Relaxed surfaces of Li11C24Ga4 (P-3m1)

Miller indices refer to the conventional cell with roughly a = 4.3 Å, c = 25.1 Å. A slab's termination, or an adsorbate's site, needn't be the most stable one. Unless it was free, the lattice is the bulk crystal's, which may come from another functional.

A (0001) slab (24 C, 4 Ga and 11 Li atoms), relaxed in r2SCAN+rVV10 with the first 21 atoms held:
39
Lattice="4.3017 0 0 -2.1508 3.7254 0 0 0 37.4032" pbc="T T F"
Li 0 0 12.463
C 1.435 0 14.277
C 2.866 0 14.277
C -0.718 1.243 14.277
C 0.718 1.243 14.277
C -1.433 2.483 14.277
C 1.433 2.483 14.277
Li 0 0 16.084
C 1.434 0 17.895
C 2.867 0 17.895
C -0.717 1.242 17.895
C 0.717 1.242 17.895
C -1.434 2.483 17.895
C 1.434 2.483 17.895
Li 0 2.484 19.949
Li 0 0 21.156
Ga 2.151 1.242 21.823
Ga 0 2.484 22.806
Li 0 0 23.662
Li 2.151 1.242 24.522
Li 0 2.484 25.8
C 1.434 0 7.006
C 2.868 0 7.006
C -0.717 1.242 7.006
C 0.717 1.242 7.006
C -1.434 2.484 7.006
C 1.434 2.484 7.006
Li 0 0 8.839
C 1.435 0 10.66
C 2.866 0 10.66
C -0.718 1.243 10.66
C 0.718 1.243 10.66
C -1.433 2.482 10.66
C 1.433 2.482 10.66
Li 0 0 26.601
Ga 2.151 1.242 27.398
Ga 0 2.484 28.498
Li 0 0 29.056
Li 2.151 1.242 30.109

A (01-11) slab (72 C, 12 Ga and 33 Li atoms), relaxed in r2SCAN+rVV10 with the first 39 atoms held:
117
Lattice="4.3017 0 0 -2.1508 25.6685 0 0 0 24.7691" pbc="T T F"
C -1.433 20.474 10.716
C 1.433 20.474 10.716
Li 2.151 11.621 10.759
C 1.433 2.155 10.891
C 2.868 2.155 10.891
Li 2.151 9.142 11.123
Ga 0 16.588 11.286
C -0.718 24.234 11.418
C 0.718 24.234 11.418
C 0.717 5.916 11.596
C 3.585 5.916 11.596
Li 0 13.917 11.677
Li 2.151 4.124 11.859
C -0.717 20.654 11.944
C 0.717 20.654 11.944
C 0.716 2.335 12.121
C 3.586 2.335 12.121
Ga 0 10.954 12.112
Li 2.151 18.622 12.242
Li 2.151 0.541 12.385
Li 0 8.128 12.527
C -1.435 24.414 12.648
C 1.435 24.414 12.648
Ga 2.151 15.795 12.657
C 1.434 6.096 12.825
C 2.868 6.096 12.825
Li 0 22.626 12.91
Li 2.151 12.833 13.092
C -1.434 20.834 13.173
C 1.434 20.834 13.173
C 1.433 2.516 13.351
C 2.869 2.516 13.351
Ga 2.151 10.162 13.483
Li 0 17.608 13.646
C -0.718 24.595 13.878
C 0.718 24.595 13.878
Li 0 15.129 14.01
C 0.717 6.276 14.053
C 3.584 6.276 14.053
Li 0 17.223 5.941
Li 0 5.675 6.507
Li 2.151 24.938 6.63
Li 0 9.922 7.037
Ga 2.151 17.019 7.029
Li 2.151 14.457 7.322
Li 2.151 21.261 7.348
C 0.658 1.184 7.37
C 3.644 1.184 7.37
Li 0 3.532 7.721
C -0.715 18.351 7.737
C 0.715 18.351 7.737
C 1.439 5.239 7.903
C 2.863 5.239 7.903
C -1.486 23.203 7.909
C 1.486 23.203 7.909
C 1.443 1.599 8.489
C 2.859 1.599 8.489
Li 2.151 7.359 8.523
Ga 2.151 10.191 8.46
C -1.421 19.318 8.534
C 1.421 19.318 8.534
Li 0 12.483 8.938
Ga 0 15.505 8.879
C -0.709 23.623 9.037
C 0.709 23.623 9.037
C 0.735 5.494 9.135
C 3.567 5.494 9.135
C -0.71 20.016 9.572
C 0.71 20.016 9.572
C 0.714 1.909 9.675
C 3.588 1.909 9.675
Ga 0 9.793 9.735
Li 2.151 17.426 9.653
Li 2.151 14.757 10.235
C -1.435 23.965 10.208
C 1.435 23.965 10.208
C 1.433 5.725 10.363
C 2.869 5.725 10.363
C -0.718 21.025 14.406
C 0.718 21.025 14.406
Li 0 11.993 14.534
C 0.716 2.785 14.561
C 3.586 2.785 14.561
Ga 2.151 16.956 15.034
Li 0 9.324 15.117
C -1.437 24.841 15.094
C 1.437 24.841 15.094
C 1.441 6.733 15.197
C 2.861 6.733 15.197
C -1.416 21.256 15.634
C 1.416 21.256 15.634
C 1.442 3.127 15.732
C 2.86 3.127 15.732
Li 2.151 14.267 15.831
Ga 2.151 11.245 15.89
C 0.73 7.432 16.235
C 3.572 7.432 16.235
Li 0 19.391 16.246
Ga 0 16.559 16.309
C -0.708 25.151 16.281
C 0.708 25.151 16.281
C 0.665 3.547 16.86
C 3.637 3.547 16.86
C -0.712 21.511 16.866
C 0.712 21.511 16.866
C 1.436 8.399 17.032
C 2.866 8.399 17.032
Li 2.151 23.218 17.048
Li 0 5.489 17.421
Li 0 12.293 17.447
C -1.493 25.566 17.399
C 1.493 25.566 17.399
Ga 0 9.731 17.74
Li 2.151 16.828 17.732
Li 0 1.812 18.139
Li 2.151 21.075 18.262
Li 2.151 9.527 18.828

A (11-20) slab (120 C, 20 Ga and 55 Li atoms), relaxed in r2SCAN+rVV10 with the first 93 atoms held:
195
Lattice="7.4508 0 0 0 25.3967 0 0 0 26.9651" pbc="T T F"
Li 0 0 11.332
Li 0 3.621 11.332
Li 2.484 7.486 11.332
Li 0 8.694 11.332
Ga 4.967 9.36 11.332
Ga 2.484 10.343 11.332
Li 0 11.199 11.332
Li 4.967 12.059 11.332
Li 2.484 13.337 11.332
Li 0 14.197 11.332
Ga 4.967 15.054 11.332
Ga 2.484 16.036 11.332
Li 0 16.703 11.332
Li 4.967 17.911 11.332
Li 0 21.775 11.332
C 1.243 1.814 12.049
C 3.725 1.814 12.047
C 6.208 1.814 12.049
C 1.242 5.433 12.049
C 3.726 5.433 12.048
C 6.208 5.433 12.049
C 1.242 19.964 12.049
C 3.725 19.964 12.048
C 6.209 19.964 12.049
C 1.243 23.583 12.049
C 3.725 23.583 12.047
C 6.208 23.583 12.049
C 0 1.814 12.767
C 2.483 1.814 12.765
C 4.968 1.814 12.765
C 0 5.433 12.766
C 2.483 5.433 12.766
C 4.967 5.433 12.765
C 0 19.964 12.766
C 2.483 19.964 12.765
C 4.968 19.964 12.766
C 0 23.583 12.767
C 2.482 23.583 12.765
C 4.968 23.583 12.765
Li 3.725 0 13.483
Li 3.725 3.621 13.483
Li 6.209 7.486 13.483
Li 3.725 8.694 13.483
Ga 1.242 9.36 13.483
Ga 6.209 10.343 13.483
Li 3.725 11.199 13.483
Li 1.242 12.059 13.483
Li 6.209 13.337 13.483
Li 3.725 14.197 13.483
Ga 1.242 15.054 13.483
Ga 6.209 16.036 13.483
Li 3.725 16.703 13.483
Li 1.242 17.911 13.483
Li 3.725 21.775 13.483
C 0 1.814 14.198
C 2.483 1.814 14.2
C 4.968 1.814 14.2
C 0 5.433 14.199
C 2.483 5.433 14.199
C 4.967 5.433 14.2
C 0 19.964 14.199
C 2.483 19.964 14.2
C 4.968 19.964 14.199
C 0 23.583 14.198
C 2.482 23.583 14.2
C 4.968 23.583 14.2
C 1.243 1.814 14.916
C 3.725 1.814 14.918
C 6.208 1.814 14.916
C 1.242 5.433 14.916
C 3.726 5.433 14.917
C 6.208 5.433 14.917
C 1.242 19.964 14.917
C 3.725 19.964 14.917
C 6.209 19.964 14.916
C 1.243 23.583 14.916
C 3.725 23.583 14.918
C 6.208 23.583 14.916
Li 0 0 15.633
Li 0 3.621 15.633
Li 2.484 7.486 15.633
Li 0 8.694 15.633
Ga 4.967 9.36 15.633
Ga 2.484 10.343 15.633
Li 0 11.199 15.633
Li 4.967 12.059 15.633
Li 2.484 13.337 15.633
Li 0 14.197 15.633
Ga 4.967 15.054 15.633
Ga 2.484 16.036 15.633
Li 0 16.703 15.633
Li 4.967 17.911 15.633
Li 0 21.775 15.633
Li 4.933 24.538 6.424
C 6.214 24.562 8.038
C 3.713 24.571 8.117
C 1.246 0.636 8.165
C 3.723 0.643 8.182
C 6.211 0.618 8.227
C 1.247 24.614 8.18
Li 3.735 5.617 8.259
Li 3.6 19.178 8.447
Li 6.294 20.379 8.374
C 4.96 23.99 8.549
C 2.493 1.231 8.579
C 4.969 1.197 8.636
C 7.441 1.218 8.591
C 0.008 23.998 8.55
C 2.481 24.014 8.591
C 2.496 1.792 9.901
C 4.961 1.779 9.921
C 7.445 1.785 9.899
C 2.497 5.543 9.861
C 4.96 5.489 9.86
C 7.447 5.551 9.869
C 4.959 19.842 9.871
C 0.006 19.907 9.868
C 2.477 19.874 9.874
C 2.489 23.519 9.914
C 4.956 23.526 9.9
C 0.003 23.553 9.892
C 1.25 1.857 10.611
C 3.72 1.868 10.617
C 6.203 1.866 10.621
C 1.244 5.515 10.574
C 3.727 5.473 10.602
C 6.206 5.476 10.572
C 1.243 19.923 10.58
C 3.714 19.911 10.592
C 6.213 19.897 10.592
C 1.247 23.495 10.624
C 3.728 23.482 10.618
C 6.199 23.508 10.617
C 3.731 5.51 16.348
C 6.208 5.545 16.342
C 1.243 5.56 16.344
C 1.243 19.754 16.334
C 3.715 19.804 16.34
C 6.209 19.777 16.335
C 1.241 1.732 16.384
C 3.726 1.755 16.364
C 6.207 1.759 16.395
C 1.241 23.678 16.384
C 3.726 23.666 16.363
C 6.208 23.652 16.395
C 2.487 5.634 17.05
C 4.97 5.593 17.037
C 0 5.671 17.039
C 0.003 19.575 17.016
C 2.477 19.604 17.023
C 4.959 19.652 17.022
C 0.002 1.643 17.118
C 2.492 1.655 17.094
C 4.956 1.736 17.099
C 4.956 23.702 17.097
C 0.003 23.765 17.119
C 2.491 23.775 17.091
Ga 6.267 10.144 17.778
Li 3.801 10.42 17.803
Li 0.472 12.579 17.834
Ga 1.281 15.423 17.762
Li 3.865 0.038 17.899
Ga 1.316 9.952 17.872
Ga 6.296 14.814 17.915
Li 3.633 14.456 18.097
Li 0.785 0.011 18.274
Li 3.687 2.76 18.359
C 4.976 5.919 18.446
C 0.01 6.012 18.446
C 0.003 19.059 18.367
C 2.469 19.068 18.367
C 4.961 19.094 18.361
Li 3.697 22.787 18.404
C 2.476 5.935 18.467
Li 4.95 17.021 18.74
Ga 5.366 12.604 18.944
C 1.234 18.72 18.997
C 3.721 18.739 18.994
C 6.198 18.73 18.986
C 1.239 6.205 19.134
C 6.208 6.263 19.101
Li 4.817 7.922 19.099
C 3.731 6.072 19.164
Ga 2.697 12.261 19.271
Li 7.418 17.241 19.563
Li 2.466 17.295 19.677
Li 0.055 7.807 19.757
Li 0.843 14.155 19.944
Ga 5.057 10.314 20.14
Ga 2.545 9.766 20.152
Li 0.175 11.05 20.302
Li 2.485 7.033 20.488
Li 4.98 19.068 20.53
Li 5.098 5.651 20.615
Li 3.724 11.887 21.609

A (10-10) slab (72 C, 12 Ga and 33 Li atoms), relaxed in r2SCAN+rVV10 with the first 39 atoms held:
117
Lattice="4.3017 0 0 0 25.3967 0 0 0 26.4775" pbc="T T F"
C 0.718 1.814 11.996
C 3.584 1.814 11.996
C 0.717 5.433 11.997
C 3.584 5.433 11.997
Ga 2.151 9.36 11.997
Li 2.151 12.059 11.997
Ga 2.151 15.054 11.997
Li 2.151 17.911 11.997
C 0.717 19.964 11.996
C 3.585 19.964 11.996
C 0.718 23.583 11.996
C 3.584 23.583 11.996
Li 0 0 13.239
C 1.435 1.814 13.239
C 2.866 1.814 13.239
Li 0 3.621 13.239
C 1.434 5.433 13.238
C 2.867 5.433 13.238
Li 0 8.694 13.239
Li 0 11.199 13.239
Li 0 14.197 13.239
Li 0 16.703 13.239
C 1.434 19.964 13.239
C 2.867 19.964 13.239
Li 0 21.775 13.239
C 1.435 23.583 13.239
C 2.866 23.583 13.239
C 0.718 1.814 14.482
C 3.584 1.814 14.482
C 0.717 5.433 14.481
C 3.585 5.433 14.481
Li 2.151 7.486 14.481
Ga 2.151 10.343 14.481
Li 2.151 13.337 14.481
Ga 2.151 16.036 14.481
C 0.717 19.964 14.481
C 3.584 19.964 14.481
C 0.718 23.583 14.482
C 3.584 23.583 14.482
Li 0 17.191 6.103
C 0.645 3.154 7.363
C 3.657 3.154 7.363
C 0.686 18.54 7.378
C 3.616 18.54 7.378
Li 0 12.644 7.486
Li 2.151 17.116 7.688
Li 2.151 4.87 8.104
Ga 0 15.376 8.198
Ga 0 9.932 8.336
C 1.439 2.61 8.407
C 2.862 2.61 8.407
C 1.425 19.241 8.375
C 2.877 19.241 8.375
Li 2.151 24.377 8.397
Li 2.151 7.324 8.679
Li 2.151 21.894 8.911
Li 2.151 10.855 9.417
Li 2.151 14.57 9.364
C 0.705 5.9 9.545
C 3.597 5.9 9.545
C 0.718 19.638 9.549
C 3.584 19.638 9.549
C 0.7 23.39 9.516
C 3.601 23.39 9.516
C 0.716 2.209 9.574
C 3.585 2.209 9.574
Li 0 13.054 10.464
Li 0 7.737 10.556
Ga 0 15.776 10.681
C 1.443 1.943 10.768
C 2.859 1.943 10.768
C 1.418 5.59 10.758
C 2.884 5.59 10.758
C 1.439 19.87 10.761
C 2.862 19.87 10.761
C 1.418 23.511 10.753
C 2.883 23.511 10.753
Ga 0 10.331 10.871
Ga 0 15.066 15.607
C 1.418 1.886 15.724
C 2.883 1.886 15.724
C 1.439 5.527 15.717
C 2.862 5.527 15.717
C 1.418 19.806 15.719
C 2.884 19.806 15.719
C 1.443 23.454 15.709
C 2.859 23.454 15.709
Ga 0 9.62 15.796
Li 0 17.66 15.921
Li 0 12.343 16.013
C 0.718 5.759 16.928
C 3.584 5.759 16.928
C 0.705 19.496 16.932
C 3.597 19.496 16.932
C 0.716 23.188 16.903
C 3.585 23.188 16.903
C 0.7 2.007 16.962
C 3.601 2.007 16.962
Li 2.151 10.827 17.113
Li 2.151 14.542 17.061
Li 2.151 3.503 17.566
Li 2.151 18.073 17.798
Li 2.151 1.02 18.08
C 1.425 6.155 18.103
C 2.877 6.155 18.103
Ga 0 15.465 18.141
C 1.439 22.787 18.07
C 2.862 22.787 18.07
Ga 0 10.021 18.279
Li 2.151 20.527 18.373
Li 2.151 8.281 18.789
Li 0 12.752 18.991
C 0.686 6.856 19.099
C 3.616 6.856 19.099
C 0.645 22.243 19.114
C 3.657 22.243 19.114
Li 0 8.205 20.375

A (10-13) slab (96 C, 16 Ga and 44 Li atoms), relaxed in r2SCAN+rVV10 with the first 58 atoms held:
156
Lattice="4.3017 0 0 2.1508 27.7471 0 0 0 27.4802" pbc="T T F"
Li 2.151 3.351 11.274
Ga 4.302 12.677 11.308
C 2.866 24.906 11.262
C 5.737 24.906 11.262
C 1.433 0.971 11.583
C 2.868 0.971 11.583
Li 4.302 7.25 11.633
C 3.585 16.772 11.754
C 5.018 16.772 11.754
Ga 2.151 11.278 12.049
Li 4.302 26.56 11.99
C 2.869 20.585 12.073
C 5.735 20.585 12.073
Ga 2.151 5.966 12.425
C 3.584 24.405 12.4
C 5.019 24.405 12.4
Li 2.151 18.43 12.483
C 0.717 0.471 12.72
C 3.585 0.471 12.72
Li 4.302 9.994 12.84
C 1.433 16.272 12.89
C 2.868 16.272 12.89
Ga 4.302 4.566 13.165
Li 2.151 13.892 13.199
C 3.586 20.085 13.211
C 5.017 20.085 13.211
C 2.868 23.906 13.534
C 5.735 23.906 13.534
Li 2.151 8.706 13.631
Li 4.302 12.287 13.85
Li 2.151 21.745 13.941
C 3.585 27.718 13.857
C 5.019 27.718 13.857
Li 2.151 3.456 14.033
C 3.585 15.772 14.026
C 5.019 15.772 14.026
Li 4.302 7.036 14.252
C 2.868 19.584 14.349
C 5.735 19.584 14.349
Li 4.302 1.85 14.684
Ga 2.151 11.177 14.718
C 3.586 23.405 14.672
C 5.017 23.405 14.672
Li 2.151 5.749 15.043
C 2.868 27.218 14.993
C 5.735 27.218 14.993
C 1.434 15.272 15.163
C 2.867 15.272 15.163
Li 2.151 25.059 15.4
Ga 4.302 9.777 15.458
C 3.584 19.085 15.483
C 5.019 19.085 15.483
Ga 4.302 4.465 15.834
C 2.869 22.905 15.81
C 5.735 22.905 15.81
Li 4.302 16.93 15.893
C 3.585 26.718 16.129
C 5.018 26.718 16.129
Li 2.151 4.299 5.76
Li 4.302 13.915 6.196
Li 4.302 21.087 6.659
Li 2.151 24.764 7.005
Li 4.302 0.022 7.202
C 1.458 3.256 7.227
C 2.844 3.256 7.227
Li 4.302 16.812 7.374
C 3.643 19.028 7.394
C 4.96 19.028 7.394
Li 4.302 4.731 7.517
Li 2.151 11.622 7.64
C 2.814 22.562 7.563
C 5.79 22.562 7.563
Li 2.151 7.943 7.68
Ga 2.151 14.325 7.739
C 3.616 26.323 7.829
C 4.987 26.323 7.829
C 0.729 2.53 8.214
C 3.572 2.53 8.214
C 1.441 18.437 8.429
C 2.861 18.437 8.429
Ga 4.302 13.075 8.665
C 3.585 22.104 8.684
C 5.018 22.104 8.684
Ga 4.302 7.407 9.036
C 2.876 25.89 8.972
C 5.727 25.89 8.972
C 1.431 1.968 9.325
C 2.871 1.968 9.325
C 3.586 17.862 9.521
C 5.017 17.862 9.521
Ga 2.151 6.173 9.763
C 2.867 21.573 9.807
C 5.737 21.573 9.807
Li 4.302 10.394 9.875
Li 2.151 13.111 10.1
Li 4.302 15.253 10.127
C 3.583 25.41 10.118
C 5.02 25.41 10.118
C 0.714 1.455 10.45
C 3.588 1.455 10.45
Li 4.302 4.939 10.509
Li 4.302 23.257 10.48
C 1.436 17.292 10.63
C 2.865 17.292 10.63
Li 2.151 8.66 10.697
C 3.588 21.07 10.936
C 5.016 21.07 10.936
Li 2.151 8.43 16.19
C 3.582 14.71 16.27
C 5.021 14.71 16.27
Li 4.302 12.162 16.485
C 2.864 18.602 16.622
C 5.739 18.602 16.622
Ga 2.151 3.218 16.672
C 3.589 22.499 16.973
C 5.014 22.499 16.973
C 1.436 14.042 17.31
C 2.866 14.042 17.31
C 2.869 26.257 17.288
C 5.734 26.257 17.288
Li 2.151 10.583 17.442
Li 4.302 0.94 17.589
Li 4.302 8.247 17.692
C 3.58 18.012 17.732
C 5.023 18.012 17.732
Li 2.151 5.918 18.019
Li 4.302 20.277 17.988
C 3.577 13.198 18.234
C 5.026 13.198 18.234
C 2.868 22.211 18.172
C 5.735 22.211 18.172
Li 4.302 3.691 18.428
C 3.577 25.804 18.447
C 5.026 25.804 18.447
C 1.435 17.279 18.735
C 2.866 17.279 18.735
C 1.434 12.102 18.855
C 2.868 12.102 18.855
Ga 2.151 2.152 18.998
Ga 2.151 8.489 19.234
Ga 4.302 10.617 19.245
C 3.588 22.088 19.412
C 5.015 22.088 19.412
C 3.638 16.418 19.559
C 4.966 16.418 19.559
C 2.833 25.468 19.62
C 5.77 25.468 19.62
Li 2.151 14.806 19.687
Ga 4.302 1.694 20.276
Li 4.302 26.9 20.357
Li 2.151 10.975 20.589
C 2.797 22.181 20.585
C 5.806 22.181 20.585
Li 4.302 24.058 20.727
Li 4.302 8.334 20.756
Li 2.151 2.134 21.683

A (10-13) slab (96 C, 16 Ga and 44 Li atoms), relaxed in r2SCAN+rVV10 with the first 58 atoms held:
156
Lattice="4.3017 0 0 2.1508 27.7471 0 0 0 27.4241" pbc="T T F"
Li 4.302 4.956 11.308
C 1.434 17.273 11.301
C 2.868 17.273 11.301
Li 2.151 8.537 11.527
C 3.584 21.085 11.623
C 5.019 21.085 11.623
C 2.866 24.906 11.947
C 5.737 24.906 11.947
Li 2.151 3.351 11.958
Ga 4.302 12.677 11.992
C 1.433 0.971 12.267
C 2.868 0.971 12.267
Li 4.302 7.25 12.317
C 3.585 16.772 12.438
C 5.018 16.772 12.438
Ga 2.151 11.278 12.733
Li 4.302 26.56 12.675
C 2.869 20.585 12.758
C 5.735 20.585 12.758
Ga 2.151 5.966 13.109
C 3.584 24.405 13.084
C 5.019 24.405 13.084
Li 2.151 18.43 13.167
C 0.717 0.471 13.404
C 3.585 0.471 13.404
Li 4.302 9.994 13.525
C 1.433 16.272 13.574
C 2.868 16.272 13.574
Ga 4.302 4.566 13.85
Li 2.151 13.892 13.884
C 3.586 20.085 13.895
C 5.017 20.085 13.895
C 2.868 23.906 14.219
C 5.735 23.906 14.219
Li 2.151 8.706 14.315
Li 4.302 12.287 14.534
C 3.585 27.718 14.541
C 5.019 27.718 14.541
Li 2.151 21.745 14.626
Li 2.151 3.456 14.718
C 3.585 15.772 14.71
C 5.019 15.772 14.71
Li 4.302 7.036 14.937
C 2.868 19.584 15.033
C 5.735 19.584 15.033
Li 4.302 1.85 15.368
Ga 2.151 11.177 15.402
C 3.586 23.405 15.357
C 5.017 23.405 15.357
Li 2.151 5.749 15.727
C 2.868 27.218 15.677
C 5.735 27.218 15.677
C 1.434 15.272 15.848
C 2.867 15.272 15.848
Ga 4.302 9.777 16.143
Li 2.151 25.059 16.084
C 3.584 19.085 16.167
C 5.019 19.085 16.167
Li 2.151 2.347 5.706
Li 2.151 24.31 6.266
Li 2.151 18.944 6.482
Li 4.302 0.635 6.788
C 3.627 22.872 7.036
C 4.977 22.872 7.036
Li 2.151 12.406 7.199
Li 4.302 3.51 7.312
Li 4.302 20.643 7.343
C 2.807 26.305 7.254
C 5.796 26.305 7.254
C 1.453 2.031 7.463
C 2.849 2.031 7.463
Li 4.302 16.468 7.945
C 3.595 18.72 7.86
C 5.008 18.72 7.86
Li 4.302 10.165 8.172
C 2.871 22.401 8.155
C 5.732 22.401 8.155
Li 2.151 7.843 8.276
C 3.594 26.042 8.419
C 5.01 26.042 8.419
C 0.731 1.827 8.672
C 3.571 1.827 8.672
Ga 4.302 5.751 8.662
Ga 2.151 14.5 8.673
C 1.421 18.248 9.016
C 2.881 18.248 9.016
Ga 4.302 13.095 9.182
C 3.582 21.976 9.319
C 5.022 21.976 9.319
C 2.867 25.726 9.598
C 5.737 25.726 9.598
Li 2.151 11.501 9.806
C 1.434 1.605 9.891
C 2.868 1.605 9.891
Ga 4.302 7.979 9.872
C 3.582 17.776 10.158
C 5.021 17.776 10.158
Ga 2.151 6.14 10.364
C 2.865 21.541 10.484
C 5.738 21.541 10.484
Li 4.302 15.372 10.641
C 3.586 25.352 10.781
C 5.018 25.352 10.781
Li 4.302 10.296 11.002
C 0.716 1.334 11.089
C 3.586 1.334 11.089
Li 2.151 13.627 11.104
Li 4.302 23.224 11.146
Ga 4.302 4.245 16.322
C 2.868 22.865 16.483
C 5.736 22.865 16.483
Li 4.302 16.857 16.666
C 3.588 26.731 16.811
C 5.015 26.731 16.811
C 3.59 14.637 16.913
C 5.013 14.637 16.913
C 2.866 18.585 17.292
C 5.737 18.585 17.292
Ga 2.151 3.586 17.482
C 3.587 22.291 17.584
C 5.016 22.291 17.584
Ga 4.302 8.066 17.946
Li 2.151 10.212 17.901
C 1.431 13.882 17.902
C 2.871 13.882 17.902
C 2.871 26.224 17.951
C 5.732 26.224 17.951
Li 4.302 2.356 18.362
C 3.584 18.031 18.4
C 5.019 18.031 18.4
Li 4.302 5.351 18.694
C 3.575 12.972 18.74
C 5.028 12.972 18.74
C 2.859 21.707 18.661
C 5.744 21.707 18.661
C 3.583 25.594 19.026
C 5.021 25.594 19.026
Ga 2.151 7.703 19.263
Li 4.302 10.491 19.28
C 1.454 11.916 19.385
C 2.848 11.916 19.385
Li 2.151 0.074 19.545
C 1.482 17.44 19.462
C 2.82 17.44 19.462
C 3.646 21.113 19.696
C 4.957 21.113 19.696
Ga 2.151 2.876 19.847
Li 2.151 15.44 19.812
C 2.817 24.837 19.966
C 5.786 24.837 19.966
Li 4.302 19.014 20.375
Li 4.302 23.257 20.529
Li 2.151 10.492 20.635
Li 4.302 7.716 20.688
Li 2.151 5.352 20.758
Li 4.302 2.708 21.263
